Relaxed structures from a DFT study of Bi on Cu's site at the top of the slip by 1/6[11-2] on (111) in Cu (Fm-3m)

They can include metastable forms and reference structures, such as a clean host or a free molecule. Learned potentials proposed many of the starting structures, and made any amorphous part.

A guest at one site (BiCu131), relaxed in r2SCAN with the slip held:
132
Lattice="7.5852 -4.3793 0 0 8.7586 0 -0.5942 -0.343 22.775" pbc="T T T"
Cu 6.318 -3.651 0.982
Cu 2.529 -1.457 0.977
Cu 5.06 -1.461 0.982
Cu 1.262 0.728 0.972
Cu 3.794 0.728 0.971
Cu 6.324 0.728 0.982
Cu 0.002 2.919 0.977
Cu 2.528 2.921 0.971
Cu 5.055 2.919 0.976
Cu 1.265 5.112 0.982
Cu 3.793 5.113 0.982
Cu -0.003 7.298 0.982
Cu 5.057 -2.919 3.043
Cu 1.261 -0.73 3.027
Cu 3.796 -0.729 3.028
Cu 6.331 -0.735 3.036
Cu -0.002 1.457 3.027
Cu 2.527 1.459 3.014
Cu 5.057 1.456 3.024
Cu 6.311 3.644 3.033
Cu 1.267 3.652 3.028
Cu 3.789 3.652 3.024
Cu 0.001 5.839 3.043
Cu 2.529 5.851 3.036
Cu 3.798 -2.177 5.102
Cu 6.328 -2.196 5.102
Cu -0.023 -0.013 5.068
Cu 2.528 -0.002 5.07
Cu 5.08 -0.013 5.071
Cu 1.262 2.19 5.07
Cu 3.793 2.19 5.064
Cu 6.313 2.179 5.094
Cu 0.014 4.378 5.102
Cu 2.529 4.406 5.071
Cu 5.044 4.378 5.094
Cu 1.262 6.579 5.102
Cu 1.206 0.696 7.07
Cu 3.848 0.701 7.07
Cu 2.531 2.982 7.07
Cu 6.297 -3.661 7.151
Cu 2.529 -1.454 7.169
Cu 5.074 -1.464 7.167
Cu 6.341 0.716 7.157
Cu 0.006 2.917 7.169
Cu 5.054 2.918 7.151
Cu 1.269 5.126 7.167
Cu 3.791 5.134 7.157
Cu -0.021 7.284 7.151
Cu 1.178 -0.835 9.247
Cu -0.134 1.437 9.247
Cu 5.186 1.473 9.244
Cu 6.315 3.646 9.239
Cu 3.869 3.755 9.244
Cu 5.047 -2.903 9.252
Cu 3.848 -0.807 9.278
Cu 6.327 -0.729 9.256
Bi 2.524 1.457 9.303
Cu 1.225 3.736 9.278
Cu 0.009 5.823 9.252
Cu 2.532 5.844 9.256
Cu 4.473 -1.824 11.424
Cu 6.988 -1.796 11.404
Cu 0.649 0.375 11.426
Cu 5.729 0.385 11.406
Cu 4.482 2.588 11.427
Cu 6.99 2.578 11.376
Cu 0.657 4.785 11.424
Cu 3.198 4.769 11.406
Cu 5.728 4.765 11.376
Cu 1.939 6.95 11.404
Cu 3.234 0.327 11.567
Cu 1.9 2.637 11.567
Cu 6.988 -3.254 13.465
Cu 3.197 -1.109 13.518
Cu 5.715 -1.064 13.475
Cu 1.925 1.111 13.523
Cu 4.475 1.129 13.512
Cu 6.986 1.131 13.473
Cu 0.638 3.323 13.518
Cu 3.215 3.311 13.512
Cu 5.743 3.316 13.47
Cu 1.936 5.482 13.475
Cu 4.473 5.485 13.473
Cu 0.676 7.678 13.465
Cu 5.727 -2.529 15.529
Cu 4.459 -0.343 15.548
Cu 6.979 -0.332 15.543
Cu 5.73 1.855 15.543
Cu 1.932 4.033 15.548
Cu 4.472 4.035 15.543
Cu 6.999 4.041 15.526
Cu 0.673 6.225 15.529
Cu 3.202 6.21 15.543
Cu 1.933 -0.351 15.55
Cu 0.663 1.849 15.55
Cu 3.198 1.846 15.561
Cu 4.463 -1.805 17.592
Cu 6.987 -1.799 17.594
Cu 0.67 0.387 17.596
Cu 3.197 0.384 17.602
Cu 5.723 0.39 17.597
Cu 1.932 2.577 17.602
Cu 4.464 2.577 17.6
Cu 6.995 2.58 17.588
Cu 0.668 4.768 17.592
Cu 3.2 4.761 17.597
Cu 5.731 4.768 17.588
Cu 1.936 6.951 17.594
Cu 6.991 -3.262 19.646
Cu 3.199 -1.075 19.648
Cu 5.727 -1.073 19.648
Cu 1.934 1.116 19.649
Cu 6.991 1.118 19.646
Cu 0.669 3.308 19.648
Cu 5.728 3.307 19.646
Cu 1.934 5.496 19.648
Cu 4.464 5.495 19.646
Cu 0.67 7.685 19.646
Cu 4.462 1.117 19.651
Cu 3.198 3.306 19.651
Cu 5.727 -2.534 21.701
Cu 1.934 -0.343 21.697
Cu 4.464 -0.344 21.701
Cu 6.992 -0.343 21.701
Cu 0.67 1.847 21.697
Cu 3.199 1.847 21.699
Cu 5.727 1.846 21.701
Cu 1.934 4.038 21.701
Cu 4.462 4.036 21.701
Cu 6.989 4.035 21.7
Cu 0.669 6.227 21.701
Cu 3.199 6.226 21.701

A guest at one site (BiCu131), relaxed in r2SCAN with the slip held:
132
Lattice="7.5852 -4.3793 0 0 8.7586 0 -0.5942 -0.343 22.775" pbc="T T T"
Cu 1.264 0.73 0.945
Cu 6.319 -3.654 0.959
Cu 2.533 -1.459 0.961
Cu 5.069 -1.466 0.969
Cu 3.794 0.726 0.959
Cu 6.321 0.73 0.978
Cu 0.003 2.923 0.961
Cu 2.525 2.923 0.959
Cu 5.045 2.913 0.969
Cu 1.264 5.123 0.969
Cu 3.793 5.109 0.978
Cu -0.004 7.299 0.959
Cu 5.065 -2.929 3.035
Cu 1.264 -0.732 2.997
Cu 3.819 -0.745 3.002
Cu 6.334 -0.731 3.036
Cu 5.049 1.449 3.034
Cu -0.002 1.461 2.997
Cu 2.529 1.46 2.996
Cu 3.78 3.648 3.034
Cu 6.295 3.634 3.001
Cu 1.264 3.679 3.002
Cu -0.004 5.851 3.035
Cu 2.534 5.851 3.036
Cu -0.059 -0.034 4.994
Cu 2.586 -0.034 4.994
Cu 1.263 2.257 4.994
Cu 3.813 -2.199 5.099
Cu 6.324 -2.19 5.098
Cu 5.075 -0.011 5.097
Cu 3.788 2.187 5.094
Cu 6.301 2.179 5.094
Cu 0.002 4.401 5.099
Cu 2.528 4.401 5.097
Cu 5.038 4.368 5.094
Cu 1.266 6.572 5.098
Cu 6.206 -3.648 7.187
Cu 2.585 -1.558 7.198
Cu 5.057 -1.457 7.193
Bi 1.266 0.731 7.213
Cu 3.906 0.729 7.191
Cu 6.321 0.727 7.187
Cu 5.056 2.919 7.18
Cu -0.057 3.017 7.198
Cu 2.585 3.018 7.191
Cu 1.266 5.108 7.193
Cu 3.791 5.111 7.187
Cu -0.056 7.199 7.187
Cu 5.028 -2.906 9.277
Cu 3.789 -0.722 9.295
Cu 6.304 -0.727 9.296
Cu 5.089 1.471 9.276
Cu 1.269 3.643 9.295
Cu 6.316 3.646 9.268
Cu 3.819 3.671 9.276
Cu -0.002 5.808 9.277
Cu 2.522 5.823 9.296
Cu 1.248 -0.802 9.413
Cu -0.07 1.482 9.413
Cu 2.614 1.509 9.408
Cu 4.466 -1.804 11.412
Cu 5.721 0.4 11.41
Cu 4.451 2.57 11.396
Cu 7.001 2.581 11.386
Cu 0.671 4.769 11.412
Cu 3.207 4.754 11.41
Cu 5.736 4.772 11.386
Cu 6.976 -1.772 11.458
Cu 0.678 0.391 11.463
Cu 3.195 0.364 11.452
Cu 1.913 2.585 11.452
Cu 1.953 6.927 11.458
Cu 5.73 3.308 13.449
Cu 6.985 -3.259 13.483
Cu 3.2 -1.079 13.493
Cu 5.716 -1.061 13.482
Cu 1.935 1.117 13.502
Cu 4.463 1.122 13.477
Cu 6.992 1.121 13.463
Cu 0.666 3.311 13.493
Cu 3.203 3.304 13.477
Cu 1.939 5.481 13.482
Cu 4.467 5.494 13.463
Cu 0.67 7.678 13.483
Cu 5.723 -2.529 15.528
Cu 1.933 -0.347 15.538
Cu 4.46 -0.339 15.535
Cu 6.988 -0.339 15.53
Cu 0.666 1.847 15.538
Cu 3.201 1.848 15.536
Cu 5.729 1.851 15.52
Cu 1.936 4.032 15.535
Cu 4.467 4.036 15.52
Cu 6.989 4.035 15.526
Cu 0.672 6.221 15.528
Cu 3.201 6.221 15.53
Cu 4.462 -1.803 17.583
Cu 6.989 -1.801 17.583
Cu 0.668 0.386 17.582
Cu 3.198 0.387 17.586
Cu 5.726 0.39 17.582
Cu 1.934 2.576 17.586
Cu 4.464 2.577 17.581
Cu 6.991 2.576 17.579
Cu 0.67 4.766 17.583
Cu 3.201 4.764 17.582
Cu 5.727 4.767 17.579
Cu 1.935 6.953 17.583
Cu 6.99 -3.262 19.631
Cu 3.2 -1.074 19.635
Cu 5.728 -1.072 19.636
Cu 1.934 1.117 19.633
Cu 4.462 1.116 19.636
Cu 6.99 1.118 19.636
Cu 0.67 3.309 19.635
Cu 3.198 3.306 19.636
Cu 5.725 3.305 19.633
Cu 1.935 5.496 19.636
Cu 4.463 5.495 19.636
Cu 0.67 7.685 19.631
Cu 5.73 -2.534 21.685
Cu 1.936 -0.345 21.68
Cu 4.466 -0.345 21.691
Cu 6.992 -0.339 21.691
Cu 0.67 1.849 21.68
Cu 3.196 1.845 21.685
Cu 5.723 1.845 21.691
Cu 1.934 4.04 21.691
Cu 4.46 4.033 21.691
Cu 6.989 4.035 21.679
Cu 0.67 6.229 21.685
Cu 3.202 6.224 21.691

A guest at one site (BiCu131), relaxed in r2SCAN with the slip held:
132
Lattice="7.5852 -4.3793 0 0 8.7586 0 -0.5942 -0.343 22.775" pbc="T T T"
Cu 6.318 -3.648 0.931
Cu 2.555 -1.475 0.936
Cu 1.266 0.731 0.93
Cu 5.03 2.904 0.935
Cu 0 2.951 0.936
Cu 0 7.296 0.931
Cu 5.07 -1.461 0.97
Cu 3.785 0.72 0.969
Cu 6.316 0.742 0.969
Cu 2.516 2.918 0.969
Cu 1.27 5.121 0.97
Cu 3.8 5.099 0.969
Cu 1.325 -0.766 2.924
Cu -0.001 1.531 2.924
Cu 6.26 3.614 2.924
Cu 5.059 -2.921 3.031
Cu 3.812 -0.742 3.032
Cu 6.322 -0.707 3.033
Cu 5.036 1.449 3.032
Cu 2.525 1.458 3.031
Cu 3.773 3.637 3.032
Cu 1.264 3.672 3.032
Cu 0 5.842 3.031
Cu 2.549 5.828 3.033
Cu 3.793 -2.189 5.127
Cu 6.264 -2.09 5.129
Bi 0 0 5.13
Cu 2.643 0 5.128
Cu 5.056 0 5.127
Cu 6.264 2.09 5.126
Cu 3.792 2.189 5.127
Cu 1.321 2.289 5.128
Cu 0 4.379 5.127
Cu 2.528 4.379 5.127
Cu 4.942 4.38 5.126
Cu 1.322 6.469 5.129
Cu 2.526 -1.458 7.224
Cu 5.036 -1.45 7.223
Cu 3.812 0.741 7.221
Cu 6.322 0.706 7.22
Cu 0 2.916 7.224
Cu 2.548 2.93 7.221
Cu 5.06 2.921 7.22
Cu 1.263 5.086 7.223
Cu 3.773 5.122 7.22
Cu 6.259 -3.613 7.332
Cu 1.327 0.766 7.332
Cu 0 7.227 7.332
Cu 5.028 -2.908 9.323
Cu 1.268 -0.728 9.326
Cu 3.787 -0.72 9.289
Cu 6.314 -0.745 9.285
Cu 0.003 1.462 9.326
Cu 2.563 1.479 9.321
Cu 5.07 1.46 9.279
Cu 1.27 3.64 9.289
Cu 6.317 3.647 9.325
Cu 3.8 3.661 9.279
Cu -0.005 5.808 9.323
Cu 2.512 5.841 9.285
Cu 4.457 -1.793 11.416
Cu 6.985 -1.799 11.417
Cu 0.669 0.387 11.432
Cu 3.196 0.383 11.417
Cu 5.73 0.389 11.399
Cu 1.93 2.576 11.417
Cu 4.464 2.577 11.393
Cu 6.996 2.573 11.42
Cu 0.676 4.756 11.416
Cu 3.202 4.767 11.399
Cu 5.726 4.772 11.42
Cu 1.935 6.949 11.417
Cu 6.989 -3.26 13.473
Cu 3.196 -1.072 13.469
Cu 5.725 -1.07 13.464
Cu 1.936 1.118 13.472
Cu 4.464 1.119 13.459
Cu 6.992 1.113 13.465
Cu 0.669 3.304 13.469
Cu 3.201 3.307 13.459
Cu 5.726 3.306 13.465
Cu 1.936 5.492 13.464
Cu 4.46 5.498 13.465
Cu 0.671 7.683 13.473
Cu 5.726 -2.531 15.518
Cu 1.934 -0.343 15.52
Cu 4.462 -0.342 15.517
Cu 6.991 -0.343 15.518
Cu 0.67 1.847 15.52
Cu 3.2 1.848 15.516
Cu 5.727 1.846 15.516
Cu 1.935 4.035 15.517
Cu 4.462 4.037 15.516
Cu 6.99 4.036 15.517
Cu 0.671 6.224 15.518
Cu 3.198 6.226 15.518
Cu 4.463 -1.802 17.57
Cu 6.991 -1.801 17.57
Cu 0.67 0.387 17.567
Cu 3.198 0.386 17.57
Cu 5.726 0.388 17.57
Cu 1.934 2.577 17.57
Cu 4.461 2.576 17.569
Cu 6.991 2.576 17.566
Cu 0.671 4.767 17.57
Cu 3.199 4.765 17.57
Cu 5.726 4.766 17.566
Cu 1.936 6.955 17.57
Cu 6.991 -3.26 19.614
Cu 3.202 -1.075 19.625
Cu 5.727 -1.069 19.625
Cu 1.932 1.115 19.62
Cu 4.459 1.115 19.625
Cu 6.991 1.12 19.619
Cu 0.67 3.31 19.625
Cu 3.195 3.304 19.625
Cu 5.725 3.305 19.614
Cu 1.938 5.495 19.625
Cu 4.465 5.495 19.619
Cu 0.672 7.684 19.614
Cu 5.73 -2.529 21.669
Cu 1.936 -0.347 21.669
Cu 4.463 -0.343 21.686
Cu 6.991 -0.329 21.678
Cu 3.187 1.84 21.678
Cu 5.722 1.847 21.668
Cu 0.667 1.85 21.669
Cu 1.934 4.036 21.686
Cu 4.461 4.032 21.668
Cu 6.991 4.036 21.654
Cu 0.674 6.227 21.669
Cu 3.21 6.219 21.678

A guest at one site (BiCu131), relaxed in r2SCAN with the slip held:
132
Lattice="7.5852 -4.3793 0 0 8.7586 0 -0.5942 -0.343 22.775" pbc="T T T"
Cu 5.057 -1.46 0.997
Cu 7.527 -1.36 0.997
Bi 1.264 0.73 0.997
Cu 3.908 0.73 0.997
Cu 6.321 0.73 0.997
Cu 7.528 2.82 0.997
Cu 5.057 2.92 0.997
Cu 2.586 3.019 0.997
Cu 1.264 5.109 0.997
Cu 3.793 5.109 0.997
Cu 6.206 5.109 0.997
Cu 2.586 7.199 0.997
Cu 5.038 -2.908 3.093
Cu 3.791 -0.729 3.094
Cu 6.301 -0.719 3.093
Cu 5.076 1.472 3.093
Cu 1.264 3.648 3.094
Cu 3.812 3.66 3.093
Cu 6.323 3.65 3.094
Cu 0 5.817 3.093
Cu 2.528 5.816 3.093
Cu 1.265 -0.801 3.198
Cu -0.061 1.496 3.198
Cu 2.59 1.496 3.198
Cu 3.781 -2.189 5.156
Cu 6.296 -2.175 5.188
Cu -0.002 -0.001 5.192
Cu 2.531 -0.001 5.192
Cu 5.05 0.01 5.157
Cu 1.265 2.193 5.192
Cu 3.818 2.204 5.188
Cu 6.333 2.191 5.157
Cu -0.005 4.368 5.156
Cu 2.533 4.368 5.157
Cu 5.064 4.389 5.157
Cu 1.264 6.54 5.188
Cu 6.319 -3.646 7.229
Cu 2.526 -1.463 7.229
Cu 5.046 -1.454 7.221
Cu 1.265 0.73 7.242
Cu 3.795 0.733 7.229
Cu 6.321 0.73 7.214
Cu -0.004 2.919 7.229
Cu 2.532 2.92 7.229
Cu 5.067 2.925 7.22
Cu 1.264 5.097 7.221
Cu 3.792 5.109 7.214
Cu 0.002 7.295 7.229
Cu 5.054 -2.918 9.275
Cu 1.264 -0.732 9.284
Cu 3.791 -0.729 9.28
Cu 6.318 -0.73 9.275
Cu -0.002 1.461 9.284
Cu 2.531 1.461 9.284
Cu 5.06 1.462 9.274
Cu 1.264 3.647 9.28
Cu 3.796 3.651 9.274
Cu 6.323 3.65 9.28
Cu 0 5.836 9.275
Cu 2.527 5.836 9.275
Cu 4.463 -1.803 11.387
Cu 6.99 -1.8 11.387
Cu 0.67 0.387 11.388
Cu 3.199 0.386 11.389
Cu 5.726 0.387 11.385
Cu 1.934 2.577 11.389
Cu 4.462 2.576 11.385
Cu 6.991 2.576 11.386
Cu 0.67 4.767 11.387
Cu 3.198 4.765 11.385
Cu 5.726 4.767 11.386
Cu 1.936 6.954 11.387
Cu 6.991 -3.262 13.437
Cu 3.2 -1.074 13.44
Cu 5.727 -1.073 13.44
Cu 1.935 1.117 13.438
Cu 4.463 1.116 13.44
Cu 6.99 1.117 13.441
Cu 0.67 3.308 13.44
Cu 3.198 3.307 13.44
Cu 5.725 3.306 13.439
Cu 1.935 5.496 13.44
Cu 4.463 5.495 13.441
Cu 0.67 7.685 13.437
Cu 5.729 -2.534 15.489
Cu 1.936 -0.344 15.485
Cu 4.465 -0.345 15.494
Cu 6.991 -0.34 15.494
Cu 0.67 1.849 15.485
Cu 3.197 1.846 15.489
Cu 5.724 1.845 15.494
Cu 1.934 4.04 15.494
Cu 4.46 4.034 15.494
Cu 6.989 4.035 15.485
Cu 0.67 6.228 15.489
Cu 3.201 6.225 15.494
Cu 4.473 -1.809 17.547
Cu 6.993 -1.8 17.539
Cu 0.67 0.387 17.526
Cu 3.2 0.383 17.539
Cu 1.932 2.58 17.539
Cu 4.452 2.571 17.547
Cu 6.987 2.577 17.539
Cu 0.67 4.778 17.547
Cu 5.725 4.763 17.539
Cu 1.938 6.956 17.539
Cu 5.727 0.387 17.554
Cu 3.198 4.766 17.554
Cu 6.988 -3.261 19.577
Cu 3.224 -1.088 19.581
Cu 5.739 -1.074 19.612
Cu 1.936 1.118 19.576
Cu 4.456 1.107 19.612
Cu 6.986 1.128 19.612
Cu 0.67 3.336 19.581
Cu 3.187 3.305 19.612
Cu 5.702 3.292 19.581
Cu 1.939 5.507 19.612
Cu 4.47 5.486 19.612
Cu 0.67 7.683 19.577
Cu 1.996 -0.379 21.571
Cu 0.67 1.918 21.571
Cu 6.929 4.001 21.571
Cu 5.728 -2.533 21.675
Cu 4.482 -0.354 21.676
Cu 6.991 -0.32 21.676
Cu 3.197 1.846 21.675
Cu 5.707 1.836 21.676
Cu 4.444 4.024 21.676
Cu 1.934 4.059 21.676
Cu 0.67 6.227 21.675
Cu 3.218 6.215 21.676

A guest at one site (BiCu131), relaxed in r2SCAN with the slip held:
132
Lattice="7.5852 -4.3793 0 0 8.7586 0 -0.5942 -0.343 22.775" pbc="T T T"
Cu 6.341 -3.639 1.028
Cu 2.528 -1.482 1.028
Cu 5.056 -1.483 1.028
Cu 1.266 0.731 1.029
Cu 6.32 0.731 1.029
Cu -0.019 2.931 1.028
Cu 1.244 5.12 1.028
Cu 3.792 5.108 1.029
Cu 0.019 7.311 1.028
Cu 3.793 0.659 1.133
Cu 2.467 2.956 1.133
Cu 5.119 2.955 1.133
Cu 5.062 -2.931 3.091
Cu 3.792 -0.759 3.123
Cu 1.276 -0.729 3.092
Cu 6.309 -0.729 3.091
Cu 0.007 1.469 3.092
Cu 2.526 1.458 3.127
Cu 5.06 1.459 3.127
Cu 1.239 3.664 3.123
Cu 3.793 3.652 3.127
Cu 6.346 3.664 3.123
Cu -0.007 5.849 3.091
Cu 2.523 5.828 3.091
Cu 6.321 -2.19 5.149
Cu 1.264 6.569 5.149
Cu 3.793 -2.202 5.156
Cu 0.01 0.006 5.156
Cu 2.53 -0.004 5.165
Cu 5.054 -0.003 5.164
Cu 1.262 2.193 5.165
Cu 3.793 2.19 5.177
Cu 6.323 2.193 5.165
Cu -0.01 4.385 5.156
Cu 2.525 4.379 5.164
Cu 5.061 4.379 5.165
Cu 6.324 -3.648 7.209
Cu 2.529 -1.463 7.209
Cu 5.056 -1.463 7.208
Cu 1.266 0.731 7.213
Cu 3.793 0.728 7.218
Cu 6.319 0.731 7.213
Cu -0.003 2.921 7.209
Cu 2.527 2.921 7.218
Cu 5.059 2.921 7.218
Cu 1.261 5.11 7.208
Cu 3.793 5.107 7.213
Cu 0.003 7.301 7.209
Cu 5.057 -2.92 9.264
Cu 1.265 -0.73 9.264
Cu 3.793 -0.732 9.265
Cu 6.32 -0.73 9.264
Cu 0 1.461 9.264
Cu 2.528 1.459 9.266
Cu 5.057 1.459 9.267
Cu 3.792 3.65 9.267
Cu 1.263 3.65 9.265
Cu 6.323 3.65 9.265
Cu 0 5.84 9.264
Cu 2.528 5.839 9.264
Cu 4.463 -1.803 11.374
Cu 6.991 -1.803 11.374
Cu 0.668 0.386 11.373
Cu 3.199 0.386 11.371
Cu 5.728 0.386 11.373
Cu 1.934 2.577 11.371
Cu 4.463 2.577 11.372
Cu 6.991 2.576 11.374
Cu 0.671 4.767 11.374
Cu 3.198 4.768 11.373
Cu 5.726 4.766 11.374
Cu 1.934 6.956 11.374
Cu 6.988 -3.265 13.43
Cu 3.198 -1.07 13.425
Cu 5.73 -1.074 13.43
Cu 1.932 1.115 13.421
Cu 4.464 1.116 13.421
Cu 6.994 1.115 13.429
Cu 0.672 3.305 13.425
Cu 3.198 3.309 13.421
Cu 5.725 3.305 13.425
Cu 1.935 5.499 13.43
Cu 4.462 5.499 13.429
Cu 0.667 7.685 13.43
Cu 5.727 -2.532 15.489
Cu 1.93 -0.343 15.473
Cu 4.466 -0.343 15.474
Cu 7.001 -0.349 15.482
Cu 0.668 1.843 15.473
Cu 3.198 1.846 15.461
Cu 5.729 1.843 15.474
Cu 1.937 4.039 15.474
Cu 4.461 4.04 15.474
Cu 6.981 4.03 15.482
Cu 0.67 6.226 15.489
Cu 3.198 6.238 15.482
Cu 4.468 -1.792 17.547
Cu 6.998 -1.813 17.547
Cu 0.645 0.372 17.515
Cu 3.198 0.384 17.512
Cu 5.752 0.372 17.515
Cu 1.931 2.578 17.512
Cu 4.465 2.578 17.511
Cu 6.984 2.567 17.547
Cu 0.682 4.765 17.547
Cu 3.199 4.795 17.515
Cu 5.715 4.765 17.547
Cu 1.929 6.967 17.547
Cu 1.872 1.081 19.506
Cu 4.524 1.081 19.505
Cu 3.198 3.378 19.505
Cu 6.972 -3.274 19.61
Cu 3.199 -1.071 19.609
Cu 5.747 -1.084 19.611
Cu 7.01 1.105 19.611
Cu 0.671 3.306 19.609
Cu 5.725 3.305 19.609
Cu 1.935 5.519 19.611
Cu 4.463 5.518 19.611
Cu 0.65 7.675 19.61
Cu 5.727 -2.533 21.707
Cu 1.877 -0.443 21.706
Cu 4.52 -0.443 21.707
Cu 6.991 -0.343 21.707
Cu 0.555 1.847 21.706
Bi 3.198 1.847 21.707
Cu 5.842 1.846 21.707
Cu 6.991 4.036 21.707
Cu 1.876 4.136 21.707
Cu 4.52 4.136 21.707
Cu 0.67 6.226 21.707
Cu 3.198 6.226 21.707
